Relaxed structures from a DFT study of S substituting for Co at the coincidence interface of CoAl(110) with Si-terminated 3C-SiC(111)

They can include metastable forms and reference structures, such as a clean host or a free molecule. Learned potentials proposed many of the starting structures, and made any amorphous part.

A periodic cell (Al56C44Co55SSi44), relaxed in r2SCAN with the first 38 atoms held:
200
Lattice="0 7.9847 0 -11.2921 0 0 0.1708 -0.1294 24.3483" pbc="T T T"
Si 0.105 0.045 20.865
Si -2.944 0.818 20.909
Si -6.07 1.523 20.889
Si -9.134 2.209 20.886
Si -0.865 2.932 20.891
Si -3.974 3.649 20.881
Si -7.078 4.422 20.903
Si -10.122 5.13 20.873
Si -1.914 5.816 20.918
Si -8.123 7.303 20.899
Si -5.025 6.6 21.01
C -8.781 3.946 21.422
C -7.77 1.037 21.523
C -10.834 1.752 21.477
C -2.584 2.525 21.512
C -5.688 3.203 21.549
C -0.515 4.695 21.541
C -9.86 6.859 21.543
C -1.639 7.537 21.529
C -4.68 0.401 21.557
C -6.773 6.158 21.57
C -3.655 5.357 21.682
Al -9.372 -0.124 23.339
Co -5.13 1.89 23.32
Co -10.761 5.861 23.276
Co -2.365 6.054 23.301
Al -6.524 7.85 23.35
Al -3.747 -0.022 23.426
Al -0.927 0.012 23.413
Co -7.895 1.794 23.425
Al -9.284 3.845 23.379
Al -6.412 3.842 23.447
Al -0.85 3.897 23.417
Al -3.637 3.96 23.441
Co -7.697 5.817 23.408
Co -10.766 1.88 23.47
Co -2.351 2.011 23.466
Co -5.023 5.9 23.478
Co -2.448 0.01 1.041
Al -6.667 1.95 1.016
Al -9.49 1.951 1.01
Al -3.865 1.985 1.04
Al -1.034 1.992 1.036
Co -8.069 3.933 1.021
Co -10.9 3.981 1.022
Al -9.484 5.949 0.951
Al -6.648 5.946 1.046
Al -3.835 5.989 1.044
Al -1.032 5.992 0.969
Co -10.905 7.941 1.022
Co -8.088 7.926 1.031
Co -5.28 7.972 1.038
Co -5.233 3.943 1.058
Co -2.428 4.011 1.065
Co -10.894 1.921 3.017
Co -8.081 1.912 3.018
Co -5.256 1.915 3.028
Co -2.423 1.922 3.03
Al -9.484 3.914 3.003
Al -6.665 3.906 3.018
Al -3.832 3.918 3.031
Al -1.008 3.927 3.014
Co -10.89 5.913 2.993
Co -8.078 5.899 3.01
Co -5.251 5.909 3.027
Co -2.421 5.928 3.012
Al -9.487 7.898 3
Al -6.672 7.902 3.016
Al -3.844 7.915 3.022
Al -1.011 7.91 3.007
Al -9.484 1.869 5.012
Al -6.663 1.869 5.01
Al -3.828 1.868 5.014
Al -1.004 1.869 5.014
Co -10.885 3.866 5.003
Co -8.073 3.864 5.008
Co -5.248 3.863 5.007
Co -2.413 3.86 5
Al -9.478 5.862 4.999
Al -6.663 5.858 5.004
Al -3.83 5.86 5.001
Al -0.999 5.864 4.992
Co -10.884 7.86 4.997
Co -8.074 7.858 5.001
Co -5.25 7.856 5.003
Co -2.415 7.859 4.999
Co -10.885 1.817 7.022
Co -8.072 1.828 7.002
Co -5.245 1.824 6.986
Co -2.404 1.814 7.01
Al -9.476 3.82 7.002
Al -6.654 3.82 7.001
Al -3.822 3.813 6.987
Al -0.994 3.814 6.992
Co -10.871 5.817 6.986
Co -8.065 5.818 6.999
Co -5.247 5.804 6.987
Co -2.404 5.8 6.95
Al -9.474 7.816 6.998
Al -6.659 7.811 6.984
Al -3.822 7.802 6.975
Al -0.989 7.809 6.978
Co -2.392 3.786 8.941
Co -2.376 7.714 8.894
Co -5.237 7.76 8.92
Al -6.678 1.778 8.984
Al -3.815 1.762 8.982
Co -10.873 3.752 8.975
Co -8.066 3.795 8.977
Co -5.23 3.761 8.988
Al -3.815 5.739 8.956
Al -9.446 5.774 9.028
Al -6.648 5.773 9.027
Al -0.963 5.751 8.978
Co -10.876 7.767 8.983
Co -8.061 7.774 8.97
Al -9.49 1.778 9.059
Al -1.014 1.765 9.093
Al -3.84 7.509 10.831
Al -6.655 3.725 10.947
Al -3.812 3.808 10.941
Al -6.633 7.73 10.947
Al -0.976 7.667 10.943
Co -5.41 1.698 10.987
Co -8.124 1.768 11.014
Al -0.963 3.738 10.968
Al -9.449 3.76 10.988
Co -10.781 5.702 10.993
Co -5.247 5.745 11.04
Co -2.305 5.7 10.953
Al -9.444 7.712 10.978
Co -7.988 5.787 11.13
Co -10.849 1.674 11.265
S -3.277 1.518 11.564
Si -6.013 1.488 13.236
Si -10.201 5.152 13.234
Si -1.956 5.816 13.228
Si -11.138 0.068 13.338
Si -9.077 2.158 13.253
Si -7.096 4.451 13.347
Si -5.002 6.485 13.315
Si -8.058 7.176 13.345
Si -0.845 2.884 13.4
Si -3.972 3.699 13.458
Si -2.98 0.79 13.599
C -7.717 0.961 13.925
C -8.811 3.914 13.92
C -1.586 7.553 13.943
C -4.691 0.253 14.001
C -10.777 1.735 14.036
C -5.714 3.203 13.974
C -0.579 4.644 13.968
C -9.806 6.829 13.975
C -2.581 2.501 14.094
C -3.622 5.395 14.057
C -6.697 6.093 14.071
Si -7.735 0.986 15.846
Si -8.789 3.9 15.828
Si -4.683 0.263 15.895
Si -10.802 1.725 15.901
Si -2.596 2.479 15.946
Si -5.701 3.188 15.87
Si -0.564 4.629 15.854
Si -3.629 5.371 15.912
Si -6.708 6.078 15.92
Si -9.798 6.807 15.865
Si -1.58 7.534 15.878
C -9.448 0.529 16.497
C -1.236 1.264 16.512
C -4.333 1.993 16.504
C -7.417 2.715 16.467
C -10.488 3.45 16.491
C -2.266 4.189 16.538
C -5.345 4.895 16.535
C -8.438 5.609 16.49
C -0.227 6.344 16.485
C -3.298 7.086 16.532
C -6.383 7.793 16.537
Si -9.459 0.526 18.376
Si -1.244 1.259 18.392
Si -4.333 1.979 18.391
Si -7.413 2.704 18.365
Si -10.477 3.436 18.372
Si -2.262 4.161 18.401
Si -5.346 4.889 18.412
Si -8.437 5.602 18.377
Si -0.229 6.328 18.375
Si -3.3 7.066 18.422
Si -6.382 7.786 18.42
C 0.104 0.058 18.989
C -2.96 0.801 19.021
C -6.049 1.522 19.008
C -9.12 2.238 18.985
C -0.897 2.983 19.004
C -3.983 3.701 19.017
C -7.058 4.419 19.011
C -10.153 5.156 18.991
C -1.945 5.866 19.036
C -8.109 7.318 19.018
C -5.011 6.599 19.086

A periodic cell (Al56C44Co55SSi44), relaxed in r2SCAN with the first 38 atoms held:
200
Lattice="0 7.9847 0 -11.2921 0 0 0.1708 -0.1294 24.3483" pbc="T T T"
Si 0.105 0.045 20.865
Si -2.944 0.818 20.909
Si -6.07 1.523 20.889
Si -9.134 2.209 20.886
Si -0.865 2.932 20.891
Si -3.974 3.649 20.881
Si -7.078 4.422 20.903
Si -10.122 5.13 20.873
Si -1.914 5.816 20.918
Si -8.123 7.303 20.899
Si -5.025 6.6 21.01
C -8.781 3.946 21.422
C -7.77 1.037 21.523
C -10.834 1.752 21.477
C -2.584 2.525 21.512
C -5.688 3.203 21.549
C -0.515 4.695 21.541
C -9.86 6.859 21.543
C -1.639 7.537 21.529
C -4.68 0.401 21.557
C -6.773 6.158 21.57
C -3.655 5.357 21.682
Al -9.372 -0.124 23.339
Co -5.13 1.89 23.32
Co -10.761 5.861 23.276
Co -2.365 6.054 23.301
Al -6.524 7.85 23.35
Al -3.747 -0.022 23.426
Al -0.927 0.012 23.413
Co -7.895 1.794 23.425
Al -9.284 3.845 23.379
Al -6.412 3.842 23.447
Al -0.85 3.897 23.417
Al -3.637 3.96 23.441
Co -7.697 5.817 23.408
Co -10.766 1.88 23.47
Co -2.351 2.011 23.466
Co -5.023 5.9 23.478
Co -10.918 0.023 1.031
Co -8.107 0.012 1.039
Co -5.296 0.058 1.041
Co -2.464 0.076 1.044
Al -9.505 2.018 1.019
Al -6.682 2.016 1.025
Al -3.881 2.052 1.037
Al -1.049 2.056 1.036
Co -10.915 4.046 1.024
Co -8.083 3.998 1.026
Al -9.497 6.012 0.955
Al -6.668 6.019 1.049
Al -3.853 6.06 1.047
Al -1.043 6.057 0.971
Co -5.251 4.014 1.063
Co -2.445 4.084 1.061
Al -9.518 0.041 3.017
Al -6.703 0.046 3.027
Al -3.872 0.059 3.032
Al -1.042 0.053 3.018
Co -10.925 2.049 3.025
Co -8.11 2.04 3.033
Co -5.287 2.043 3.036
Co -2.455 2.048 3.026
Al -9.512 4.041 3.011
Al -6.698 4.033 3.026
Al -3.866 4.047 3.029
Al -1.037 4.055 3.012
Co -10.918 6.038 3.001
Co -8.11 6.027 3.021
Co -5.285 6.04 3.033
Co -2.451 6.059 3.012
Co -10.937 0.061 5.018
Co -8.114 0.058 5.023
Co -5.292 0.056 5.02
Co -2.458 0.061 5.027
Al -9.528 2.053 5.024
Al -6.7 2.051 5.031
Al -3.873 2.057 5.021
Al -1.058 2.058 5.018
Co -8.119 4.05 5.02
Co -5.299 4.049 5.013
Co -2.46 4.047 4.967
Co -10.928 4.052 5.009
Al -6.71 6.047 5.019
Al -3.874 6.043 5.003
Al -1.044 6.048 4.997
Al -9.528 6.05 5.018
Co -2.458 6.003 6.92
Al -9.535 0.072 7.014
Al -6.688 0.068 7.027
Al -3.857 0.06 7
Co -10.956 2.061 7.017
Co -8.122 2.068 7.014
Co -5.281 2.052 7.036
Co -2.475 2.107 6.997
Al -3.885 4.046 6.976
Al -9.546 4.071 7.015
Al -6.716 4.056 7.011
Al -1.059 4.06 6.988
Co -10.953 6.072 7.016
Co -8.123 6.063 7.017
Co -5.296 6.05 7.001
Al -1.091 0.073 7.056
Al -3.944 5.915 8.944
Co -10.907 0.098 9.01
Co -8.113 0.09 8.969
Co -5.25 0.051 9.047
Al -9.569 2.093 9.014
Al -6.734 2.061 9.036
Al -1.085 2.057 9.044
Co -5.341 4.036 9
Co -10.976 4.089 8.999
Co -8.152 4.098 8.985
Co -2.469 4.054 8.962
Al -6.73 6.077 9.04
Al -1.045 6.084 9.017
Al -3.906 2.124 9.094
Al -9.543 6.09 9.061
S -2.929 7.896 9.494
Al -6.771 4.09 10.949
Al -9.523 0.122 10.966
Al -6.78 0.104 10.979
Co -8.273 2.116 10.978
Al -9.576 4.105 10.973
Al -3.904 4.131 10.96
Al -1.132 4.141 11.002
Co -5.297 6.079 11.015
Co -2.483 6.15 10.985
Al -1.075 0.148 11.084
Co -11.047 2.135 11.053
Co -5.428 2.079 11.069
Co -10.924 6.149 11.127
Co -8.122 6.137 11.104
Al -4.156 0.144 11.435
Co -2.603 2.263 11.873
Si -9.003 2.067 13.199
Si -1.936 5.723 13.237
Si -5.955 1.388 13.292
Si -0.775 2.768 13.299
Si -10.151 5.059 13.311
Si -4.994 6.347 13.294
Si -8.019 7.065 13.332
Si -3.945 3.49 13.436
Si -7.052 4.301 13.41
Si -11.077 7.795 13.39
Si -2.834 0.575 13.488
C -7.666 0.85 13.931
C -10.729 1.574 13.934
C -8.777 3.8 13.947
C -0.553 4.516 13.941
C -4.61 0.123 13.968
C -2.53 2.326 13.986
C -5.67 3.083 14.021
C -3.604 5.223 14.001
C -1.508 7.38 14.035
C -6.668 5.969 14.08
C -9.725 6.691 14.065
Si -7.698 0.894 15.842
Si -10.772 1.626 15.844
Si -8.758 3.813 15.846
Si -0.541 4.532 15.84
Si -4.631 0.164 15.875
Si -2.566 2.36 15.881
Si -5.667 3.094 15.901
Si -3.608 5.257 15.883
Si -6.678 5.988 15.925
Si -9.753 6.705 15.917
Si -1.541 7.423 15.909
C -9.42 0.45 16.492
C -1.207 1.178 16.485
C -4.291 1.898 16.486
C -7.389 2.626 16.476
C -10.468 3.353 16.468
C -2.247 4.077 16.495
C -5.316 4.809 16.539
C -8.399 5.517 16.523
C -0.193 6.239 16.509
C -3.271 6.977 16.52
C -6.342 7.711 16.529
Si -9.444 0.482 18.372
Si -1.226 1.211 18.377
Si -4.306 1.922 18.384
Si -7.395 2.652 18.37
Si -10.464 3.38 18.362
Si -2.248 4.099 18.38
Si -5.326 4.838 18.415
Si -8.413 5.547 18.395
Si -0.21 6.267 18.386
Si -3.286 7.005 18.416
Si -6.359 7.736 18.416
C 0.117 0.013 18.984
C -2.942 0.749 19.011
C -6.029 1.477 19.004
C -9.106 2.195 18.984
C -0.884 2.937 18.995
C -3.966 3.651 19.01
C -7.038 4.371 19.018
C -10.136 5.104 18.994
C -1.933 5.81 19.028
C -8.093 7.278 19.016
C -4.996 6.553 19.088

A periodic cell (Al56C44Co55SSi44, net moment 5.3 μB), relaxed in r2SCAN with the first 38 atoms held:
200
Lattice="0 7.9847 0 -11.2921 0 0 0.1708 -0.1294 24.3483" pbc="T T T"
Si 0.105 0.045 20.865
Si -2.944 0.818 20.909
Si -6.07 1.523 20.889
Si -9.134 2.209 20.886
Si -0.865 2.932 20.891
Si -3.974 3.649 20.881
Si -7.078 4.422 20.903
Si -10.122 5.13 20.873
Si -1.914 5.816 20.918
Si -8.123 7.303 20.899
Si -5.025 6.6 21.01
C -8.781 3.946 21.422
C -7.77 1.037 21.523
C -10.834 1.752 21.477
C -2.584 2.525 21.512
C -5.688 3.203 21.549
C -0.515 4.695 21.541
C -9.86 6.859 21.543
C -1.639 7.537 21.529
C -4.68 0.401 21.557
C -6.773 6.158 21.57
C -3.655 5.357 21.682
Al -9.372 -0.124 23.339
Co -5.13 1.89 23.32
Co -10.761 5.861 23.276
Co -2.365 6.054 23.301
Al -6.524 7.85 23.35
Al -3.747 -0.022 23.426
Al -0.927 0.012 23.413
Co -7.895 1.794 23.425
Al -9.284 3.845 23.379
Al -6.412 3.842 23.447
Al -0.85 3.897 23.417
Al -3.637 3.96 23.441
Co -7.697 5.817 23.408
Co -10.766 1.88 23.47
Co -2.351 2.011 23.466
Co -5.023 5.9 23.478
Co -10.912 0.004 1.022
Co -5.284 0.02 1.035
Co -2.453 0.059 1.039
Al -9.491 1.987 1.024
Al -6.662 1.991 1.03
Co -10.905 4.006 1.021
Co -8.069 3.979 1.019
Al -9.496 5.988 0.958
Al -1.033 6.027 0.971
Co -8.086 7.961 1.025
Al -3.876 2.024 1.052
Al -1.037 2.028 1.05
Co -5.223 4.003 1.059
Co -2.433 4.037 1.064
Al -6.649 5.984 1.075
Al -3.826 6.032 1.064
Al -9.493 -0.013 3.004
Al -6.676 -0.011 3.023
Al -3.85 0.003 3.027
Al -1.016 0.001 3.011
Co -10.898 1.991 3.026
Co -8.083 1.988 3.021
Co -5.26 1.989 3.034
Co -2.431 1.997 3.04
Al -9.491 3.981 3.009
Al -6.666 3.979 3.026
Al -3.835 3.991 3.041
Al -1.014 3.993 3.022
Co -10.899 5.982 2.993
Co -8.09 5.969 3.015
Co -5.251 5.982 3.044
Co -2.418 6 3.019
Co -5.25 -0.026 5.013
Co -2.421 -0.026 5.006
Al -9.495 1.966 5.012
Al -6.663 1.964 5.019
Al -3.837 1.964 5.03
Al -1.017 1.966 5.025
Co -10.899 3.957 5.011
Co -8.08 3.963 5.01
Co -5.249 3.95 5.018
Co -2.423 3.96 5.018
Al -9.494 5.957 5
Al -6.668 5.955 5.007
Al -3.833 5.958 5.007
Al -1.008 5.959 5.002
Co -10.9 7.957 5.005
Co -8.083 7.955 5.002
Co -10.905 1.937 7.038
Co -8.082 1.941 6.992
Co -5.239 1.938 7.028
Co -2.424 1.929 7.041
Al -9.488 3.934 7.004
Al -6.662 3.935 6.998
Al -3.828 3.927 7.007
Al -1.016 3.927 7.011
Co -10.894 5.928 6.991
Co -8.082 5.928 7.004
Co -5.241 5.923 6.968
Co -2.416 5.923 6.988
Al -9.495 7.928 6.994
Al -6.659 7.924 6.983
Al -3.823 7.925 6.989
Al -1.011 7.926 7.003
Co -8.076 7.921 8.946
Co -5.214 7.872 8.909
Al -9.516 1.914 9.025
Al -6.66 1.917 8.976
Co -10.896 3.909 8.986
Co -8.077 3.906 8.996
Co -2.417 3.88 9.001
Co -5.237 3.955 8.956
Al -9.47 5.911 9.029
Al -6.659 5.908 8.98
Al -3.81 5.905 9
Al -0.99 5.902 9.001
Co -10.898 7.9 9.003
Co -2.412 7.903 8.973
Al -3.855 1.909 9.112
Al -1.016 1.903 9.11
Al -6.665 7.767 10.838
Al -6.653 3.975 10.911
Co -2.329 5.873 10.945
Co -8.268 1.918 11.015
Al -9.497 3.898 10.973
Al -3.819 3.947 10.982
Al -1.007 3.939 10.985
Co -5.205 5.94 11.007
Al -3.777 7.842 10.967
Al -1.038 7.828 11
Al -9.451 7.878 10.959
Co -10.816 5.879 11.062
Co -8.054 5.931 11.14
Co -2.375 1.864 11.222
Co -10.921 1.826 11.482
S -6.113 1.787 11.593
Si -9.014 2.102 13.245
Si -1.968 5.761 13.217
Si -2.911 0.705 13.346
Si -10.177 5.059 13.291
Si -4.994 6.429 13.292
Si -0.921 2.805 13.374
Si -3.949 3.559 13.431
Si -7.053 4.354 13.411
Si -8.045 7.109 13.355
Si -11.141 7.89 13.385
Si -6.012 1.399 13.665
C -10.779 1.652 13.92
C -0.587 4.556 13.946
C -4.634 0.183 14.005
C -7.735 0.873 14.039
C -8.781 3.838 13.956
C -3.63 5.293 14.026
C -9.782 6.736 14.018
C -1.581 7.459 13.98
C -2.602 2.38 14.078
C -5.68 3.147 14.097
C -6.678 6.023 14.078
Si -0.571 4.567 15.843
Si -4.637 0.201 15.913
Si -7.747 0.925 15.919
Si -10.807 1.673 15.852
Si -2.599 2.393 15.929
Si -8.774 3.849 15.854
Si -3.624 5.304 15.894
Si -6.695 6.031 15.93
Si -9.793 6.742 15.893
Si -1.578 7.471 15.87
Si -5.678 3.155 15.955
C -9.468 0.481 16.506
C -1.226 1.207 16.495
C -4.32 1.934 16.532
C -7.409 2.666 16.507
C -10.487 3.391 16.471
C -2.267 4.117 16.519
C -8.426 5.56 16.509
C -0.226 6.279 16.491
C -3.284 7.017 16.538
C -5.332 4.863 16.567
C -6.362 7.745 16.552
Si -9.469 0.499 18.385
Si -1.233 1.227 18.381
Si -4.321 1.946 18.407
Si -7.41 2.68 18.39
Si -10.479 3.401 18.365
Si -2.26 4.124 18.39
Si -5.337 4.869 18.432
Si -8.432 5.575 18.387
Si -0.228 6.292 18.377
Si -3.293 7.031 18.428
Si -6.37 7.756 18.431
C 0.104 0.027 18.991
C -2.95 0.775 19.022
C -6.042 1.497 19.017
C -9.12 2.214 18.99
C -0.895 2.951 18.997
C -3.977 3.673 19.02
C -7.053 4.402 19.023
C -10.151 5.124 18.989
C -1.944 5.832 19.036
C -8.105 7.296 19.017
C -5.003 6.578 19.1

A slab (Al56C44Co55SSi44, net moment 3.2 μB), relaxed in r2SCAN with the first 38 atoms held:
200
Lattice="0 7.9847 0 -11.2921 0 0 0 0 35.11" pbc="T T F"
Si -11.187 0.045 14.008
Si -6.07 1.523 14.032
Si -9.134 2.209 14.029
Si -0.865 2.932 14.034
Si -3.974 3.649 14.024
Si -7.078 4.422 14.046
Si -10.122 5.13 14.016
Si -8.123 7.303 14.042
Si -2.944 0.818 14.053
Si -1.914 5.816 14.061
Si -5.025 6.6 14.153
C -10.834 1.752 14.62
C -8.781 3.946 14.565
C -4.68 0.401 14.7
C -7.77 1.037 14.666
C -2.584 2.525 14.655
C -5.688 3.203 14.692
C -0.515 4.695 14.684
C -6.773 6.158 14.713
C -9.86 6.859 14.686
C -1.639 7.537 14.672
C -3.655 5.357 14.825
Co -10.761 5.861 16.419
Co -2.365 6.054 16.444
Co -5.13 1.89 16.463
Al -9.284 3.845 16.522
Al -6.524 7.85 16.493
Al -9.372 7.861 16.482
Al -0.927 0.012 16.556
Co -7.895 1.794 16.568
Co -10.766 1.88 16.614
Co -2.351 2.011 16.609
Al -6.412 3.842 16.59
Al -0.85 3.897 16.56
Al -3.637 3.96 16.584
Co -7.697 5.817 16.551
Co -5.023 5.9 16.621
Al -3.747 7.962 16.569
S -4.802 2.289 4.734
Si -2.94 0.626 6.519
Si -5.887 1.456 6.528
Si -9.078 2.09 6.468
Si -0.887 2.799 6.491
Si -4.045 3.422 6.524
Si -10.104 4.981 6.49
Si -1.895 5.693 6.463
Si -4.998 6.447 6.485
Si -8.04 7.159 6.478
Si -11.143 7.877 6.486
Si -7.007 4.241 6.573
C -7.657 0.925 7.011
C -3.64 5.202 7.001
C -4.645 0.17 7.146
C -10.802 1.621 7.085
C -2.605 2.348 7.124
C -8.748 3.803 7.112
C -0.537 4.522 7.094
C -6.697 5.984 7.124
C -9.767 6.712 7.093
C -1.577 7.419 7.097
C -5.69 3.104 7.312
Si -4.647 0.191 9.036
Si -7.703 0.933 8.981
Si -10.806 1.647 8.986
Si -2.596 2.369 9.017
Si -8.756 3.824 9.011
Si -0.544 4.547 8.991
Si -3.631 5.26 8.978
Si -6.7 6.006 9.022
Si -9.78 6.726 8.992
Si -1.575 7.45 9.001
Si -5.684 3.112 9.126
C -9.432 0.466 9.591
C -1.232 1.188 9.619
C -10.475 3.367 9.615
C -2.264 4.097 9.616
C -8.419 5.546 9.629
C -0.212 6.268 9.615
C -3.29 6.981 9.63
C -6.365 7.724 9.649
C -4.305 1.911 9.671
C -7.407 2.641 9.661
C -5.332 4.845 9.674
Si -9.45 0.489 11.499
Si -1.235 1.216 11.513
Si -4.31 1.93 11.547
Si -7.408 2.661 11.538
Si -10.474 3.388 11.509
Si -2.26 4.112 11.513
Si -8.425 5.566 11.519
Si -0.218 6.285 11.51
Si -3.293 7.01 11.548
Si -5.334 4.862 11.557
Si -6.372 7.744 11.552
C -11.176 0.022 12.114
C -9.118 2.2 12.129
C -0.897 2.943 12.127
C -10.145 5.115 12.125
C -8.101 7.288 12.149
C -2.945 0.754 12.155
C -6.036 1.483 12.151
C -3.975 3.664 12.15
C -7.049 4.391 12.153
C -1.939 5.821 12.161
C -5.003 6.569 12.224
Al -9.324 1.876 18.53
Al -6.497 1.878 18.536
Co -10.737 3.902 18.526
Co -7.9 3.865 18.519
Al -9.325 5.871 18.473
Al -0.866 5.914 18.485
Co -7.92 7.843 18.524
Co -10.741 7.869 18.529
Co -5.119 7.891 18.542
Co -2.288 7.928 18.541
Al -3.709 1.912 18.557
Al -0.867 1.917 18.557
Co -5.059 3.891 18.566
Co -2.268 3.929 18.558
Al -6.483 5.87 18.589
Al -3.666 5.921 18.578
Co -10.734 1.899 20.542
Co -7.922 1.893 20.54
Al -9.326 3.891 20.528
Al -6.502 3.887 20.547
Al -0.852 3.903 20.538
Co -10.736 5.889 20.515
Co -7.921 5.875 20.539
Co -2.262 5.904 20.541
Al -9.327 7.876 20.525
Al -6.513 7.88 20.543
Al -0.855 7.89 20.534
Co -5.098 1.897 20.553
Co -2.266 1.903 20.557
Al -3.674 3.9 20.559
Co -5.089 5.892 20.567
Al -3.687 7.894 20.55
Al -9.326 1.897 22.545
Al -0.856 1.897 22.548
Co -10.736 3.896 22.533
Co -7.917 3.892 22.538
Co -5.094 3.89 22.547
Co -2.266 3.897 22.541
Al -9.33 5.887 22.542
Al -6.508 5.887 22.549
Al -0.852 5.892 22.544
Co -10.737 7.884 22.53
Co -7.919 7.883 22.533
Co -5.094 7.889 22.545
Co -2.267 7.884 22.54
Al -6.505 1.896 22.559
Al -3.683 1.897 22.562
Al -3.676 5.892 22.552
Co -10.737 1.897 24.534
Co -7.911 1.895 24.544
Co -2.273 1.897 24.546
Al -9.326 3.895 24.544
Al -6.509 3.893 24.545
Al -3.677 3.893 24.546
Al -0.856 3.895 24.545
Co -10.737 5.89 24.544
Co -7.921 5.891 24.539
Co -5.093 5.889 24.532
Co -2.263 5.888 24.541
Al -9.328 7.884 24.543
Al -6.508 7.885 24.544
Al -3.677 7.885 24.545
Al -0.857 7.884 24.544
Co -5.093 1.897 24.581
Co -10.738 3.894 26.52
Co -7.911 3.883 26.52
Co -5.092 3.921 26.511
Co -2.274 3.882 26.522
Co -10.738 7.884 26.52
Co -7.911 7.895 26.521
Co -5.093 7.857 26.511
Co -2.274 7.895 26.52
Al -9.334 1.897 26.56
Al -6.479 1.897 26.629
Al -3.706 1.897 26.63
Al -0.85 1.897 26.56
Al -9.322 5.889 26.586
Al -6.521 5.889 26.577
Al -3.664 5.889 26.577
Al -0.862 5.889 26.587
Co -7.975 1.898 28.533
Co -2.21 1.896 28.533
Co -10.738 1.897 28.552
Al -9.33 3.903 28.601
Al -6.5 3.866 28.572
Al -3.684 3.867 28.573
Al -0.855 3.903 28.602
Co -10.738 5.889 28.572
Co -7.903 5.888 28.577
Co -5.093 5.889 28.569
Co -2.281 5.889 28.577
Al -9.329 7.875 28.603
Al -6.501 7.912 28.573
Al -3.684 7.911 28.572
Al -0.855 7.875 28.602
